Relaxed structures: Pm-3m TiRu(111) on Fm-3m Au(111)

4 cells of TiRu(111) on 9 of Au(111), with [01-1] along [10-1]; the film is strained by +0.7% and +0.7% in the plane and −0.4% along its normal. The learned potential PET-MAD placed the film on the substrate, for up to three pairs of terminations. DFT then relaxed up to 6 Å on each side of the interface, with the rest of the substrate held and the rest of the film rigid, and the same atoms of each slab alone.

The interface (45 Au, 28 Ru and 28 Ti atoms), relaxed in r2SCAN+rVV10:
101
Lattice="8.722 0 0 -4.361 7.5535 0 0 0 35.84" pbc="T T F"
Au 0.001 1.676 6.519
Au 2.909 1.676 6.519
Au 5.816 1.676 6.519
Au -1.452 4.194 6.519
Au 1.455 4.194 6.519
Au 4.362 4.194 6.519
Au -2.906 6.712 6.519
Au 0.001 6.712 6.519
Au 2.909 6.712 6.519
Au 1.454 2.514 8.947
Au 4.361 2.514 8.947
Au 7.269 2.514 8.947
Au 0 5.032 8.947
Au 2.907 5.032 8.947
Au 5.815 5.032 8.947
Au -1.454 7.55 8.947
Au 1.454 7.55 8.947
Au 4.361 7.55 8.947
Au 1.454 0.839 11.318
Au 4.361 0.839 11.318
Au 7.268 0.839 11.318
Au 0 3.357 11.318
Au 2.907 3.357 11.318
Au 5.815 3.357 11.318
Au -1.454 5.875 11.318
Au 1.454 5.875 11.318
Au 4.361 5.875 11.318
Au 5.832 1.668 13.512
Au 0.075 1.651 13.63
Au 2.968 6.662 13.63
Au 2.88 1.631 13.672
Au -1.423 4.232 13.702
Au 4.388 4.244 13.673
Au -0.016 6.67 13.704
Au 1.477 4.183 13.779
Au -2.843 6.677 13.776
Au 5.923 0.037 15.809
Au 7.289 2.406 15.808
Au 4.426 2.479 15.78
Au -4.259 7.493 16.032
Au 1.442 2.473 16.261
Au -0.073 5.076 16.266
Au 2.938 5.065 16.261
Au 3.327 0.23 16.919
Au 5.822 4.557 16.919
Ru 3.442 3.047 18.19
Ru -0.718 3.101 18.217
Ru 1.315 6.621 18.217
Ru -3.094 6.821 18.328
Ti 5.698 1.744 18.677
Ti 1.335 1.753 18.895
Ti -0.872 5.537 18.88
Ti 3.51 5.519 18.894
Ru 3.533 0.499 19.838
Ru 7.845 0.505 19.836
Ru 5.693 4.242 19.838
Ru 1.341 4.26 19.9
Ti -0.867 2.999 20.63
Ti 3.532 2.995 20.63
Ti 1.329 6.802 20.629
Ti -3.044 6.791 20.679
Ru 5.687 1.751 21.535
Ru 1.33 1.744 21.564
Ru -0.859 5.53 21.564
Ru 3.514 5.527 21.563
Ti 3.513 0.493 22.397
Ti 7.857 0.497 22.386
Ti 1.326 4.268 22.382
Ti 5.689 4.262 22.397
Ru -0.857 3.011 23.294
Ru 3.504 3.011 23.294
Ru -3.038 6.788 23.294
Ru 1.323 6.788 23.294
Ti 1.323 1.752 24.175
Ti 5.684 1.752 24.175
Ti -0.857 5.529 24.175
Ti 3.504 5.529 24.175
Ru 3.504 0.493 25.055
Ru 7.865 0.493 25.055
Ru 1.324 4.27 25.055
Ru 5.685 4.27 25.055
Ti -0.858 3.011 25.957
Ti 3.503 3.011 25.957
Ti -3.038 6.787 25.957
Ti 1.323 6.787 25.957
Ru 1.323 1.75 26.811
Ru 5.684 1.75 26.811
Ru -0.857 5.527 26.811
Ru 3.504 5.527 26.811
Ti 3.503 0.494 27.757
Ti 7.864 0.494 27.757
Ti 1.322 4.271 27.757
Ti 5.683 4.271 27.757
Ru -0.856 3.01 28.442
Ru 3.505 3.01 28.442
Ru -3.037 6.786 28.442
Ru 1.324 6.786 28.442
Ti 1.324 1.752 29.287
Ti 5.685 1.752 29.287
Ti -0.857 5.528 29.287
Ti 3.504 5.528 29.287

The strained slab of Pm-3m TiRu(111) alone (28 Ru and 28 Ti atoms), relaxed in r2SCAN+rVV10:
56
Lattice="8.722 0 0 -4.361 7.5535 0 0 0 24" pbc="T T F"
Ru -0.829 2.994 6.49
Ru 3.532 2.994 6.49
Ru -3.01 6.771 6.49
Ru 1.351 6.771 6.49
Ti 1.332 1.746 7.161
Ti 5.693 1.746 7.161
Ti -0.848 5.522 7.161
Ti 3.513 5.522 7.161
Ru 3.523 0.481 8.021
Ru 7.884 0.481 8.021
Ru 1.343 4.258 8.021
Ru 5.704 4.258 8.021
Ti -0.843 3.002 8.837
Ti 3.518 3.002 8.837
Ti -3.024 6.779 8.837
Ti 1.337 6.779 8.837
Ru 1.334 1.745 9.753
Ru 5.695 1.745 9.753
Ru -0.847 5.522 9.753
Ru 3.514 5.522 9.753
Ti 3.514 0.486 10.619
Ti 7.875 0.486 10.619
Ti 1.333 4.263 10.619
Ti 5.694 4.263 10.619
Ru -0.853 3.007 11.505
Ru 3.508 3.007 11.505
Ru -3.033 6.784 11.505
Ru 1.328 6.784 11.505
Ti 1.328 1.748 12.386
Ti 5.689 1.748 12.386
Ti -0.853 5.525 12.386
Ti 3.508 5.525 12.386
Ru 3.509 0.489 13.265
Ru 7.87 0.489 13.265
Ru 1.328 4.266 13.265
Ru 5.689 4.266 13.265
Ti -0.853 3.007 14.168
Ti 3.508 3.007 14.168
Ti -3.034 6.784 14.168
Ti 1.327 6.784 14.168
Ru 1.328 1.747 15.022
Ru 5.689 1.747 15.022
Ru -0.853 5.524 15.022
Ru 3.508 5.524 15.022
Ti 3.508 0.49 15.968
Ti 7.869 0.49 15.968
Ti 1.327 4.267 15.968
Ti 5.688 4.267 15.968
Ru -0.851 3.006 16.653
Ru 3.51 3.006 16.653
Ru -3.032 6.783 16.653
Ru 1.329 6.783 16.653
Ti 1.329 1.748 17.497
Ti 5.69 1.748 17.497
Ti -0.852 5.525 17.497
Ti 3.509 5.525 17.497

The interface (45 Au, 28 Ru and 28 Ti atoms), relaxed in r2SCAN+rVV10:
101
Lattice="8.722 0 0 -4.361 7.5535 0 0 0 35.84" pbc="T T F"
Au 0.001 1.676 6.511
Au 2.909 1.676 6.511
Au 5.816 1.676 6.511
Au -1.452 4.194 6.511
Au 1.455 4.194 6.511
Au 4.362 4.194 6.511
Au -2.906 6.712 6.511
Au 0.001 6.712 6.511
Au 2.909 6.712 6.511
Au 1.454 2.514 8.939
Au 4.361 2.514 8.939
Au 7.269 2.514 8.939
Au 0 5.032 8.939
Au 2.907 5.032 8.939
Au 5.815 5.032 8.939
Au -1.454 7.55 8.939
Au 1.454 7.55 8.939
Au 4.361 7.55 8.939
Au 1.454 0.839 11.31
Au 4.361 0.839 11.31
Au 7.268 0.839 11.31
Au 0 3.357 11.31
Au 2.907 3.357 11.31
Au 5.815 3.357 11.31
Au -1.454 5.875 11.31
Au 1.454 5.875 11.31
Au 4.361 5.875 11.31
Au 2.928 1.679 13.506
Au -0.03 1.683 13.625
Au -2.885 6.652 13.605
Au 5.883 1.637 13.664
Au 1.476 4.248 13.692
Au 4.382 4.256 13.668
Au 0.079 6.676 13.666
Au 2.902 6.691 13.78
Au -1.435 4.177 13.972
Au 1.487 2.459 15.818
Au 4.369 2.505 15.761
Au -1.44 7.55 15.781
Au -4.305 7.516 15.972
Au 7.244 2.325 16.332
Au 5.708 5.047 16.344
Au 0.141 5.098 16.285
Au 5.146 0.366 17.347
Au 2.898 4.309 17.324
Ti 3.091 6.856 18.115
Ti 0.59 2.95 18.19
Ti 5.247 3.027 18.207
Ti -1.505 6.582 18.189
Ru 2.896 1.686 19.016
Ru 0.755 5.472 19.023
Ru 7.291 1.697 19.111
Ru 5.101 5.485 19.09
Ti 0.777 0.449 19.852
Ti -1.422 4.219 19.92
Ti 2.922 4.215 19.942
Ti 5.11 0.428 19.959
Ru 0.749 2.958 20.766
Ru 5.108 2.956 20.776
Ru -1.427 6.719 20.763
Ru 2.935 6.734 20.762
Ti 2.921 1.695 21.631
Ti 7.299 1.69 21.688
Ti 0.753 5.473 21.668
Ti 5.105 5.484 21.686
Ru 0.753 0.44 22.525
Ru 5.105 0.434 22.537
Ru -1.432 4.216 22.531
Ru 2.923 4.214 22.535
Ti 0.746 2.957 23.404
Ti 5.107 2.957 23.404
Ti -1.435 6.733 23.404
Ti 2.926 6.733 23.404
Ru 2.926 1.698 24.285
Ru 7.287 1.698 24.285
Ru 0.746 5.474 24.285
Ru 5.107 5.474 24.285
Ti 0.746 0.438 25.188
Ti 5.107 0.438 25.188
Ti -1.435 4.215 25.188
Ti 2.926 4.215 25.188
Ru 0.746 2.956 26.039
Ru 5.107 2.956 26.039
Ru -1.434 6.733 26.039
Ru 2.927 6.733 26.039
Ti 2.927 1.696 26.974
Ti 7.288 1.696 26.974
Ti 0.747 5.473 26.974
Ti 5.108 5.473 26.974
Ru 0.745 0.438 27.747
Ru 5.106 0.438 27.747
Ru -1.436 4.215 27.747
Ru 2.925 4.215 27.747
Ti 0.749 2.954 28.674
Ti 5.11 2.954 28.674
Ti -1.432 6.73 28.674
Ti 2.929 6.73 28.674
Ru 2.927 1.7 29.293
Ru 7.288 1.7 29.293
Ru 0.747 5.476 29.293
Ru 5.108 5.476 29.293

The strained slab of Pm-3m TiRu(111) alone (28 Ru and 28 Ti atoms), relaxed in r2SCAN+rVV10:
56
Lattice="8.722 0 0 -4.361 7.5535 0 0 0 24" pbc="T T F"
Ti 0.772 2.947 6.501
Ti 5.133 2.947 6.501
Ti -1.409 6.724 6.501
Ti 2.952 6.724 6.501
Ru 2.943 1.694 7.331
Ru 7.304 1.694 7.331
Ru 0.763 5.471 7.331
Ru 5.124 5.471 7.331
Ti 0.763 0.435 8.04
Ti 5.124 0.435 8.04
Ti -1.418 4.212 8.04
Ti 2.943 4.212 8.04
Ru 0.764 2.952 8.976
Ru 5.125 2.952 8.976
Ru -1.416 6.729 8.976
Ru 2.945 6.729 8.976
Ti 2.941 1.696 9.86
Ti 7.302 1.696 9.86
Ti 0.76 5.473 9.86
Ti 5.122 5.473 9.86
Ru 0.763 0.436 10.743
Ru 5.124 0.436 10.743
Ru -1.418 4.213 10.743
Ru 2.943 4.213 10.743
Ti 0.758 2.956 11.608
Ti 5.119 2.956 11.608
Ti -1.422 6.733 11.608
Ti 2.939 6.733 11.608
Ru 2.939 1.697 12.488
Ru 7.3 1.697 12.488
Ru 0.758 5.474 12.488
Ru 5.12 5.474 12.488
Ti 0.759 0.438 13.391
Ti 5.12 0.438 13.391
Ti -1.422 4.215 13.391
Ti 2.939 4.215 13.391
Ru 0.759 2.956 14.242
Ru 5.12 2.956 14.242
Ru -1.422 6.732 14.242
Ru 2.94 6.732 14.242
Ti 2.94 1.696 15.178
Ti 7.301 1.696 15.178
Ti 0.759 5.473 15.178
Ti 5.12 5.473 15.178
Ru 0.758 0.438 15.95
Ru 5.119 0.438 15.95
Ru -1.423 4.214 15.95
Ru 2.938 4.214 15.95
Ti 0.761 2.953 16.877
Ti 5.122 2.953 16.877
Ti -1.419 6.73 16.877
Ti 2.942 6.73 16.877
Ru 2.94 1.699 17.496
Ru 7.301 1.699 17.496
Ru 0.76 5.476 17.496
Ru 5.121 5.476 17.496
